Relaxed structures from a DFT study of Au on Cu's site at the 1/2⟨110⟩ edge dislocation in Cu (Fm-3m)

They can include metastable forms and reference structures, such as a clean host or a free molecule. Learned potentials proposed many of the starting structures, and made any amorphous part.

The defect in the dipole's cell (AuCu743), relaxed in PBEsol with the first 500 atoms held:
744
Lattice="39.2928 0 0 0.0652 24.6673 2.1821 0 0 8.7284" pbc="T T T"
Cu 5.089 1.185 0.643
Cu 7.713 1.241 0.63
Cu 12.999 1.242 0.629
Cu 15.63 1.194 0.639
Cu 10.354 1.254 0.627
Cu 18.799 7.198 0.646
Cu 26.096 0.787 0.714
Cu 28.706 0.751 0.716
Cu 31.32 0.75 0.717
Cu 33.928 0.782 0.716
Cu 23.487 0.863 0.704
Cu 36.534 0.855 0.705
Cu 20.872 0.974 0.684
Cu 39.145 0.963 0.687
Cu 2.47 1.083 0.664
Cu 18.251 1.096 0.66
Cu 4.413 7.314 0.707
Cu 16.393 7.328 0.745
Cu 6.801 7.376 0.841
Cu 14.007 7.36 0.882
Cu 9.194 7.347 0.952
Cu 11.606 7.337 0.968
Cu 11.69 3.262 1.247
Cu 1.09 3.043 1.344
Cu 19.637 3.057 1.338
Cu 3.714 3.163 1.313
Cu 6.355 3.248 1.277
Cu 14.358 3.248 1.267
Cu 17.007 3.177 1.303
Cu 9.016 3.266 1.251
Cu 35.009 8.998 1.342
Cu 27.433 2.8 1.384
Cu 30.016 2.782 1.385
Cu 32.599 2.797 1.386
Cu 35.184 2.846 1.381
Cu 22.25 2.94 1.364
Cu 24.846 2.852 1.379
Cu 37.776 2.931 1.367
Cu 37.483 9.075 1.36
Cu 0.648 9.191 1.385
Cu 3.089 9.328 1.43
Cu 37.361 15.303 1.44
Cu 5.526 9.432 1.498
Cu 15.269 9.433 1.52
Cu 0.508 15.44 1.487
Cu 2.964 15.559 1.514
Cu 5.437 15.64 1.531
Cu 7.921 15.679 1.546
Cu 12.893 15.679 1.548
Cu 10.399 9.442 1.607
Cu 12.832 9.444 1.587
Cu 7.966 9.455 1.571
Cu 10.407 15.689 1.554
Cu 10.356 5.27 1.825
Cu 13.034 5.269 1.841
Cu 4.961 5.233 1.935
Cu 15.742 5.24 1.909
Cu 7.671 5.276 1.856
Cu 21.044 5.02 2.031
Cu 38.989 5.01 2.039
Cu 2.3 5.124 2.001
Cu 18.425 5.138 1.986
Cu 28.745 4.833 2.072
Cu 31.298 4.831 2.073
Cu 23.625 4.925 2.056
Cu 26.189 4.862 2.068
Cu 33.853 4.858 2.071
Cu 36.414 4.918 2.061
Cu 36.209 11.102 2.103
Cu 38.665 11.208 2.132
Cu 1.818 11.341 2.164
Cu 4.266 11.46 2.203
Cu 6.72 11.522 2.248
Cu 36.041 17.319 2.158
Cu 38.456 17.451 2.243
Cu 32.718 23.4 2.246
Cu 35.344 23.451 2.234
Cu 37.963 23.549 2.213
Cu 1.288 23.669 2.191
Cu 19.561 23.681 2.189
Cu 3.9 23.779 2.171
Cu 16.947 23.789 2.17
Cu 6.506 23.856 2.16
Cu 9.114 23.892 2.158
Cu 11.727 23.894 2.159
Cu 14.338 23.862 2.16
Cu 9.175 11.532 2.286
Cu 11.625 11.528 2.291
Cu 14.078 11.518 2.26
Cu 1.626 17.575 2.27
Cu 4.123 17.67 2.273
Cu 6.636 17.729 2.274
Cu 14.188 17.732 2.275
Cu 9.154 17.755 2.276
Cu 11.671 17.755 2.277
Cu 3.779 1.138 2.835
Cu 6.399 1.22 2.817
Cu 14.316 1.224 2.814
Cu 16.941 1.15 2.831
Cu 9.031 1.251 2.81
Cu 11.678 1.251 2.809
Cu 32.547 6.896 2.782
Cu 35.064 6.934 2.784
Cu 37.572 7.008 2.784
Cu 0.765 7.115 2.794
Cu 3.209 7.248 2.841
Cu 30.013 0.746 2.898
Cu 24.791 0.82 2.893
Cu 27.4 0.765 2.898
Cu 32.625 0.761 2.899
Cu 35.231 0.814 2.894
Cu 22.18 0.915 2.877
Cu 37.838 0.906 2.879
Cu 1.16 1.023 2.858
Cu 19.562 1.036 2.854
Cu 17.591 7.269 2.869
Cu 37.408 13.226 2.871
Cu 0.561 13.357 2.907
Cu 3.01 13.484 2.937
Cu 5.608 7.36 2.953
Cu 15.2 7.36 2.996
Cu 5.47 13.57 2.965
Cu 7.936 13.607 2.993
Cu 10.403 13.612 3.007
Cu 12.869 13.604 2.997
Cu 0.148 19.567 3.039
Cu 2.738 19.674 3.008
Cu 5.306 19.753 2.991
Cu 7.864 19.8 2.985
Cu 10.417 19.815 2.985
Cu 12.971 19.803 2.987
Cu 15.529 19.76 2.993
Cu 12.81 7.347 3.118
Cu 7.995 7.365 3.088
Cu 36.807 19.45 3.092
Cu 10.399 7.336 3.155
Cu 7.683 3.263 3.444
Cu 10.353 3.264 3.428
Cu 13.026 3.259 3.437
Cu 20.946 2.996 3.534
Cu 39.077 2.984 3.539
Cu 2.4 3.104 3.512
Cu 18.324 3.12 3.504
Cu 5.032 3.214 3.477
Cu 15.685 3.222 3.467
Cu 33.767 8.975 3.517
Cu 36.248 9.031 3.533
Cu 26.14 2.821 3.565
Cu 28.725 2.787 3.567
Cu 31.308 2.786 3.568
Cu 33.891 2.817 3.567
Cu 23.549 2.892 3.555
Cu 36.479 2.884 3.558
Cu 38.715 9.129 3.553
Cu 1.87 9.259 3.587
Cu 4.307 9.389 3.643
Cu 36.143 15.245 3.589
Cu 38.58 15.371 3.648
Cu 14.05 9.445 3.74
Cu 16.489 9.4 3.664
Cu 6.747 9.452 3.719
Cu 1.733 15.503 3.684
Cu 4.199 15.605 3.705
Cu 6.678 15.664 3.721
Cu 9.164 15.687 3.733
Cu 11.65 15.686 3.735
Cu 14.135 15.665 3.723
Cu 38.032 21.527 3.731
Cu 1.356 21.648 3.703
Cu 3.956 21.751 3.683
Cu 6.545 21.821 3.673
Cu 14.296 21.827 3.674
Cu 16.885 21.76 3.683
Cu 9.128 21.856 3.671
Cu 11.711 21.858 3.672
Cu 9.183 9.448 3.778
Cu 11.615 9.441 3.786
Cu 35.399 21.422 3.766
Cu 9.018 5.274 4.016
Cu 11.693 5.269 4.009
Cu 17.093 5.196 4.133
Cu 6.315 5.265 4.074
Cu 14.385 5.262 4.051
Cu 24.909 4.889 4.246
Cu 35.132 4.884 4.25
Cu 22.338 4.968 4.228
Cu 37.699 4.961 4.234
Cu 0.993 5.065 4.204
Cu 19.741 5.077 4.194
Cu 3.622 5.183 4.154
Cu 27.468 4.844 4.253
Cu 30.021 4.828 4.255
Cu 32.575 4.841 4.255
Cu 34.978 11.068 4.271
Cu 37.438 11.149 4.3
Cu 0.595 11.273 4.329
Cu 5.203 23.822 4.347
Cu 15.642 23.831 4.346
Cu 7.809 23.879 4.34
Cu 10.42 23.897 4.341
Cu 13.033 23.882 4.341
Cu 3.041 11.406 4.365
Cu 5.492 11.499 4.407
Cu 15.305 11.501 4.418
Cu 37.243 17.382 4.391
Cu 0.389 17.517 4.444
Cu 31.399 23.391 4.43
Cu 34.033 23.419 4.424
Cu 36.653 23.495 4.406
Cu 39.272 23.609 4.384
Cu 2.595 23.727 4.363
Cu 18.253 23.739 4.361
Cu 7.948 11.531 4.452
Cu 10.4 11.53 4.475
Cu 12.851 11.526 4.461
Cu 2.872 17.626 4.455
Cu 5.379 17.704 4.455
Cu 7.895 17.745 4.457
Cu 12.93 17.747 4.459
Cu 10.413 17.758 4.459
Cu 20.872 0.974 5.048
Cu 2.47 1.083 5.029
Cu 18.251 1.096 5.024
Cu 5.089 1.185 5.007
Cu 7.713 1.241 4.994
Cu 12.999 1.242 4.993
Cu 15.63 1.194 5.003
Cu 10.354 1.254 4.991
Cu 31.288 6.888 4.963
Cu 33.806 6.911 4.966
Cu 36.32 6.966 4.966
Cu 38.819 7.058 4.969
Cu 1.993 7.179 4.992
Cu 18.799 7.198 5.011
Cu 36.183 13.174 5.033
Cu 26.096 0.787 5.079
Cu 28.706 0.751 5.08
Cu 31.32 0.75 5.081
Cu 33.928 0.782 5.08
Cu 23.487 0.863 5.068
Cu 36.534 0.855 5.07
Cu 39.145 0.963 5.051
Cu 4.413 7.314 5.071
Cu 16.393 7.328 5.109
Cu 38.631 13.289 5.072
Cu 1.784 13.423 5.105
Cu 4.239 13.533 5.133
Cu 6.801 7.376 5.206
Cu 14.007 7.36 5.246
Cu 6.703 13.594 5.162
Cu 9.17 13.612 5.185
Cu 11.636 13.61 5.187
Cu 14.101 13.593 5.167
Cu 38.132 19.508 5.243
Cu 1.447 19.623 5.204
Cu 4.023 19.717 5.18
Cu 6.586 19.781 5.169
Cu 9.141 19.811 5.166
Cu 11.694 19.812 5.167
Cu 14.249 19.785 5.171
Cu 9.194 7.347 5.316
Cu 11.606 7.337 5.332
Cu 35.464 19.403 5.313
Cu 6.355 3.248 5.641
Cu 14.358 3.248 5.632
Cu 9.016 3.266 5.615
Cu 11.69 3.262 5.612
Cu 27.433 2.8 5.749
Cu 35.184 2.846 5.746
Cu 22.25 2.94 5.728
Cu 24.846 2.852 5.743
Cu 37.776 2.931 5.731
Cu 1.09 3.043 5.708
Cu 19.637 3.057 5.702
Cu 3.714 3.163 5.677
Cu 17.007 3.177 5.668
Cu 35.009 8.998 5.707
Cu 37.483 9.075 5.724
Cu 30.016 2.782 5.75
Cu 32.599 2.797 5.75
Cu 0.648 9.191 5.75
Cu 3.089 9.328 5.794
Cu 37.361 15.303 5.804
Cu 5.526 9.432 5.862
Cu 15.269 9.433 5.884
Cu 7.966 9.455 5.936
Cu 0.508 15.44 5.851
Cu 2.964 15.559 5.878
Cu 5.437 15.64 5.896
Cu 7.921 15.679 5.91
Cu 10.407 15.689 5.918
Cu 12.893 15.679 5.912
Cu 36.717 21.469 5.93
Cu 39.343 21.589 5.898
Cu 2.658 21.703 5.874
Cu 5.251 21.791 5.859
Cu 7.837 21.843 5.854
Cu 13.003 21.847 5.855
Cu 15.589 21.798 5.86
Cu 10.42 21.861 5.854
Cu 10.399 9.442 5.971
Cu 12.832 9.444 5.951
Cu 34.075 21.391 5.966
Cu 7.671 5.276 6.22
Cu 10.356 5.27 6.189
Cu 13.034 5.268 6.205
Cu 18.425 5.138 6.35
Cu 4.961 5.233 6.299
Cu 15.742 5.24 6.273
Cu 28.745 4.833 6.436
Cu 31.298 4.831 6.437
Cu 23.625 4.925 6.421
Cu 26.189 4.862 6.432
Cu 33.853 4.858 6.435
Cu 36.414 4.918 6.425
Cu 21.044 5.02 6.395
Cu 38.989 5.01 6.403
Cu 2.3 5.124 6.365
Cu 36.209 11.102 6.468
Cu 38.665 11.208 6.496
Cu 1.818 11.341 6.528
Cu 36.041 17.319 6.522
Cu 3.9 23.779 6.536
Cu 16.947 23.789 6.534
Cu 6.506 23.856 6.524
Cu 9.114 23.892 6.523
Cu 11.727 23.894 6.523
Cu 14.338 23.862 6.525
Cu 4.266 11.46 6.567
Cu 6.72 11.522 6.612
Cu 9.175 11.532 6.65
Cu 14.078 11.518 6.624
Cu 38.456 17.451 6.607
Cu 1.626 17.575 6.634
Cu 4.123 17.67 6.637
Cu 6.636 17.729 6.638
Cu 14.188 17.732 6.639
Cu 9.154 17.755 6.641
Cu 11.671 17.755 6.642
Cu 32.718 23.4 6.61
Cu 35.344 23.451 6.598
Cu 37.963 23.549 6.577
Cu 1.288 23.669 6.555
Cu 19.561 23.681 6.553
Cu 11.625 11.528 6.655
Cu 32.547 6.896 7.146
Cu 35.064 6.934 7.148
Cu 37.572 7.008 7.148
Cu 22.18 0.915 7.241
Cu 37.838 0.906 7.243
Cu 1.16 1.023 7.222
Cu 19.562 1.036 7.218
Cu 3.779 1.138 7.199
Cu 6.399 1.22 7.181
Cu 14.316 1.224 7.178
Cu 16.941 1.15 7.195
Cu 9.031 1.251 7.173
Cu 11.678 1.251 7.173
Cu 0.765 7.115 7.157
Cu 3.209 7.248 7.204
Cu 17.591 7.269 7.233
Cu 37.408 13.226 7.235
Cu 30.013 0.746 7.262
Cu 24.791 0.82 7.256
Cu 27.4 0.765 7.262
Cu 32.625 0.761 7.263
Cu 35.231 0.814 7.258
Cu 5.608 7.36 7.316
Cu 0.561 13.357 7.271
Cu 3.01 13.484 7.302
Cu 5.47 13.57 7.33
Cu 7.864 19.8 7.349
Cu 10.417 19.815 7.349
Cu 15.2 7.36 7.36
Cu 7.936 13.607 7.357
Cu 10.403 13.612 7.371
Cu 12.869 13.604 7.362
Cu 0.148 19.567 7.403
Cu 2.738 19.674 7.372
Cu 5.306 19.753 7.355
Cu 12.971 19.803 7.351
Cu 15.529 19.76 7.357
Cu 10.399 7.336 7.519
Cu 12.809 7.347 7.482
Cu 7.995 7.365 7.452
Cu 36.807 19.45 7.456
Cu 5.032 3.214 7.841
Cu 15.685 3.222 7.83
Cu 7.683 3.263 7.808
Cu 10.353 3.264 7.792
Cu 13.026 3.259 7.801
Cu 26.14 2.821 7.929
Cu 28.725 2.787 7.931
Cu 31.308 2.786 7.932
Cu 33.891 2.817 7.931
Cu 23.549 2.892 7.919
Cu 36.479 2.884 7.921
Cu 20.946 2.996 7.898
Cu 39.077 2.984 7.902
Cu 2.4 3.104 7.875
Cu 18.324 3.12 7.868
Cu 33.767 8.975 7.881
Cu 36.248 9.031 7.896
Cu 38.715 9.129 7.917
Cu 1.87 9.259 7.951
Cu 4.307 9.389 8.007
Cu 16.489 9.4 8.028
Cu 36.143 15.245 7.954
Cu 38.58 15.371 8.013
Cu 1.733 15.503 8.049
Cu 3.956 21.751 8.048
Cu 6.545 21.821 8.037
Cu 14.296 21.827 8.038
Cu 16.885 21.76 8.048
Cu 9.128 21.856 8.036
Cu 11.711 21.858 8.036
Cu 9.183 9.448 8.142
Cu 14.05 9.445 8.104
Cu 6.747 9.452 8.083
Cu 4.199 15.605 8.07
Cu 6.678 15.664 8.086
Cu 9.164 15.687 8.098
Cu 11.65 15.686 8.099
Cu 14.135 15.665 8.088
Cu 35.399 21.422 8.13
Cu 38.032 21.527 8.095
Cu 1.356 21.648 8.067
Cu 11.615 9.441 8.15
Cu 6.315 5.265 8.438
Cu 9.018 5.274 8.38
Cu 11.693 5.269 8.373
Cu 14.385 5.262 8.414
Cu 3.622 5.183 8.518
Cu 17.093 5.196 8.497
Cu 27.468 4.844 8.616
Cu 30.021 4.828 8.618
Cu 32.575 4.841 8.619
Cu 24.909 4.889 8.609
Cu 35.132 4.884 8.613
Cu 22.338 4.968 8.592
Cu 37.699 4.961 8.597
Cu 0.993 5.065 8.568
Cu 19.741 5.077 8.558
Cu 34.978 11.068 8.635
Cu 37.438 11.149 8.663
Cu 0.595 11.273 8.693
Cu 3.041 11.406 8.729
Cu 39.272 23.609 8.749
Cu 2.595 23.727 8.727
Cu 18.253 23.739 8.725
Cu 5.203 23.822 8.711
Cu 15.642 23.831 8.711
Cu 7.809 23.879 8.705
Cu 10.42 23.897 8.706
Cu 13.033 23.882 8.706
Cu 5.492 11.499 8.771
Cu 7.948 11.531 8.816
Cu 10.4 11.53 8.839
Cu 12.851 11.526 8.825
Cu 15.305 11.501 8.782
Cu 37.243 17.382 8.756
Cu 0.389 17.517 8.809
Cu 2.872 17.626 8.82
Cu 5.379 17.704 8.82
Cu 7.895 17.745 8.822
Cu 12.93 17.747 8.823
Cu 10.413 17.758 8.824
Cu 31.399 23.391 8.795
Cu 34.033 23.419 8.789
Cu 36.653 23.495 8.771
Cu 31.288 6.888 9.327
Cu 33.806 6.911 9.329
Cu 36.32 6.966 9.33
Cu 38.819 7.058 9.332
Cu 1.993 7.179 9.356
Cu 36.183 13.174 9.398
Cu 38.631 13.289 9.437
Cu 1.784 13.423 9.47
Cu 4.239 13.533 9.498
Cu 6.703 13.594 9.527
Cu 9.17 13.612 9.549
Cu 14.101 13.593 9.532
Cu 4.023 19.717 9.545
Cu 6.586 19.781 9.534
Cu 9.141 19.811 9.531
Cu 11.694 19.812 9.532
Cu 14.249 19.785 9.536
Cu 11.636 13.61 9.552
Cu 38.132 19.508 9.608
Cu 1.447 19.623 9.568
Cu 35.464 19.403 9.677
Cu 2.658 21.703 10.239
Cu 5.251 21.791 10.224
Cu 7.837 21.843 10.218
Cu 13.003 21.847 10.22
Cu 15.589 21.798 10.224
Cu 10.42 21.861 10.219
Cu 34.075 21.391 10.331
Cu 36.717 21.469 10.295
Cu 39.343 21.589 10.263
Cu 25.07 8.99 1.348
Cu 27.554 8.957 1.331
Cu 30.039 8.954 1.322
Cu 32.525 8.962 1.328
Cu 22.597 9.073 1.368
Cu 20.146 9.205 1.396
Cu 17.708 9.345 1.447
Au 25.173 15.215 1.361
Cu 34.928 15.207 1.37
Cu 22.659 15.318 1.44
Cu 20.265 15.45 1.48
Cu 15.369 15.644 1.532
Cu 17.83 15.568 1.51
Cu 28.858 17.314 1.908
Cu 31.267 17.303 1.918
Cu 33.658 17.27 2.021
Cu 26.462 17.351 1.999
Cu 26.348 11.032 2.082
Cu 28.813 11.032 2.054
Cu 31.279 11.031 2.053
Cu 33.745 11.046 2.075
Cu 23.879 11.086 2.113
Cu 21.428 11.217 2.136
Cu 24.032 17.396 2.145
Cu 18.981 11.355 2.169
Cu 16.532 11.467 2.211
Cu 21.626 17.465 2.231
Cu 27.436 23.411 2.245
Cu 30.081 23.394 2.25
Cu 24.803 23.464 2.234
Cu 22.179 23.562 2.213
Cu 19.179 17.588 2.268
Cu 16.693 17.679 2.274
Cu 24.998 6.934 2.786
Cu 27.513 6.896 2.783
Cu 30.03 6.886 2.78
Cu 22.493 7.013 2.789
Cu 20.019 7.129 2.805
Cu 27.602 13.115 2.787
Cu 30.054 13.115 2.764
Cu 32.504 13.112 2.783
Cu 34.957 13.138 2.828
Cu 25.141 13.092 2.864
Cu 22.685 13.232 2.873
Cu 20.238 13.368 2.903
Cu 17.79 13.493 2.935
Cu 15.332 13.571 2.969
Cu 20.69 19.583 3.047
Cu 18.097 19.687 3.012
Cu 23.329 19.489 3.111
Cu 26.043 19.411 3.19
Cu 28.738 19.38 3.223
Cu 31.412 19.372 3.225
Cu 34.109 19.376 3.173
Cu 23.832 9.029 3.542
Cu 26.311 8.972 3.523
Cu 28.795 8.957 3.507
Cu 31.282 8.956 3.505
Cu 28.852 15.204 3.462
Cu 31.278 15.199 3.46
Cu 33.708 15.19 3.514
Cu 21.37 9.141 3.562
Cu 18.925 9.277 3.6
Cu 26.427 15.194 3.566
Cu 23.927 15.258 3.623
Cu 21.496 15.383 3.645
Cu 19.06 15.515 3.68
Cu 16.605 15.612 3.704
Cu 22.101 21.546 3.738
Cu 19.486 21.662 3.705
Cu 24.747 21.444 3.77
Cu 27.412 21.397 3.8
Cu 30.078 21.382 3.811
Cu 32.747 21.38 3.799
Cu 27.649 17.301 4.125
Cu 30.058 17.311 4.082
Cu 32.463 17.284 4.142
Cu 27.579 11.039 4.248
Cu 30.046 11.031 4.231
Cu 32.512 11.035 4.243
Cu 25.251 17.298 4.243
Cu 25.113 11.059 4.287
Cu 22.654 11.157 4.306
Cu 20.203 11.286 4.332
Cu 34.848 17.279 4.274
Cu 17.757 11.418 4.37
Cu 22.846 17.402 4.368
Cu 20.415 17.529 4.438
Cu 26.118 23.431 4.422
Cu 28.757 23.398 4.431
Cu 23.491 23.508 4.407
Cu 20.868 23.623 4.384
Cu 17.941 17.639 4.455
Cu 15.442 17.71 4.457
Cu 26.255 6.912 4.967
Cu 28.771 6.889 4.963
Cu 23.744 6.97 4.97
Cu 21.252 7.068 4.974
Cu 26.375 13.118 5.003
Cu 28.828 13.115 4.951
Cu 31.278 13.112 4.95
Cu 33.73 13.119 4.986
Cu 23.911 13.177 5.045
Cu 21.459 13.297 5.068
Cu 19.014 13.434 5.101
Cu 16.562 13.539 5.133
Cu 19.389 19.637 5.21
Cu 16.811 19.729 5.183
Cu 24.687 19.42 5.322
Cu 22.003 19.523 5.258
Cu 27.403 19.385 5.389
Cu 30.076 19.376 5.412
Cu 32.756 19.368 5.388
Cu 30.063 15.203 5.633
Cu 25.071 8.998 5.716
Cu 27.553 8.964 5.695
Cu 30.04 8.953 5.685
Cu 32.526 8.961 5.692
Cu 22.599 9.082 5.732
Cu 25.178 15.217 5.724
Cu 27.635 15.2 5.667
Cu 32.491 15.19 5.662
Cu 34.926 15.207 5.734
Cu 20.144 9.204 5.76
Cu 17.707 9.344 5.811
Cu 22.719 15.311 5.786
Cu 20.284 15.449 5.844
Cu 15.371 15.644 5.896
Cu 17.837 15.568 5.874
Cu 23.425 21.478 5.933
Cu 20.793 21.601 5.902
Cu 18.183 21.715 5.875
Cu 26.076 21.408 5.963
Cu 28.744 21.388 5.99
Cu 31.414 21.379 5.99
Cu 28.849 17.31 6.274
Cu 31.262 17.301 6.281
Cu 26.348 11.046 6.449
Cu 28.816 11.031 6.416
Cu 31.281 11.03 6.416
Cu 33.746 11.046 6.438
Cu 26.446 17.296 6.352
Cu 33.656 17.269 6.385
Cu 23.881 11.104 6.478
Cu 21.423 11.214 6.498
Cu 18.978 11.353 6.532
Cu 24.049 17.33 6.479
Cu 16.531 11.467 6.575
Cu 21.641 17.458 6.594
Cu 19.186 17.587 6.631
Cu 16.696 17.679 6.638
Cu 27.434 23.409 6.608
Cu 30.079 23.392 6.613
Cu 24.803 23.461 6.597
Cu 22.181 23.559 6.577
Cu 24.998 6.934 7.149
Cu 27.514 6.896 7.145
Cu 30.031 6.884 7.144
Cu 27.609 13.111 7.149
Cu 30.057 13.112 7.126
Cu 32.506 13.111 7.146
Cu 22.493 7.013 7.151
Cu 20.018 7.127 7.168
Cu 25.143 13.141 7.197
Cu 34.958 13.138 7.192
Cu 22.677 13.224 7.231
Cu 20.234 13.364 7.266
Cu 17.787 13.492 7.299
Cu 15.331 13.571 7.332
Cu 20.694 19.577 7.412
Cu 18.098 19.686 7.376
Cu 26.058 19.409 7.534
Cu 34.109 19.376 7.537
Cu 23.348 19.456 7.469
Cu 28.744 19.382 7.587
Cu 31.413 19.371 7.588
Cu 26.425 15.207 7.827
Cu 28.855 15.203 7.818
Cu 31.279 15.197 7.821
Cu 23.831 9.026 7.903
Cu 26.313 8.969 7.885
Cu 28.798 8.952 7.869
Cu 31.283 8.954 7.869
Cu 21.366 9.133 7.924
Cu 33.709 15.19 7.877
Cu 23.927 15.256 7.885
Cu 18.924 9.275 7.964
Cu 21.499 15.375 7.999
Cu 19.061 15.512 8.041
Cu 16.605 15.611 8.067
Cu 24.749 21.44 8.131
Cu 22.11 21.534 8.097
Cu 19.488 21.659 8.069
Cu 27.411 21.399 8.162
Cu 30.08 21.383 8.175
Cu 32.748 21.38 8.163
Cu 30.058 17.31 8.446
Cu 27.647 17.303 8.485
Cu 32.463 17.283 8.505
Cu 25.113 11.05 8.638
Cu 27.588 11.022 8.608
Cu 30.051 11.027 8.595
Cu 32.514 11.034 8.608
Cu 34.848 17.278 8.638
Cu 25.249 17.35 8.576
Cu 22.644 11.137 8.665
Cu 20.199 11.282 8.696
Cu 17.755 11.417 8.735
Cu 22.849 17.382 8.732
Cu 20.871 23.619 8.747
Cu 20.419 17.523 8.8
Cu 17.944 17.637 8.818
Cu 15.443 17.71 8.821
Cu 26.117 23.43 8.787
Cu 28.757 23.399 8.794
Cu 23.491 23.506 8.769
Cu 26.255 6.909 9.33
Cu 28.772 6.886 9.327
Cu 23.743 6.967 9.332
Cu 21.251 7.065 9.339
Cu 26.397 13.067 9.339
Cu 28.841 13.108 9.315
Cu 31.284 13.11 9.314
Cu 23.887 13.118 9.385
Cu 33.733 13.118 9.35
Cu 21.45 13.291 9.433
Cu 19.009 13.432 9.465
Cu 16.559 13.539 9.498
Cu 16.812 19.728 9.547
Cu 22.015 19.516 9.617
Cu 19.393 19.634 9.573
Cu 24.696 19.444 9.689
Cu 27.407 19.399 9.748
Cu 30.079 19.378 9.775
Cu 32.756 19.368 9.752
Cu 27.688 15.201 10.018
Cu 30.079 15.203 9.997
Cu 32.497 15.191 10.027
Cu 18.185 21.714 10.238
Cu 26.079 21.416 10.334
Cu 23.423 21.489 10.298
Cu 20.797 21.598 10.263
Cu 28.748 21.392 10.355
Cu 31.415 21.38 10.354
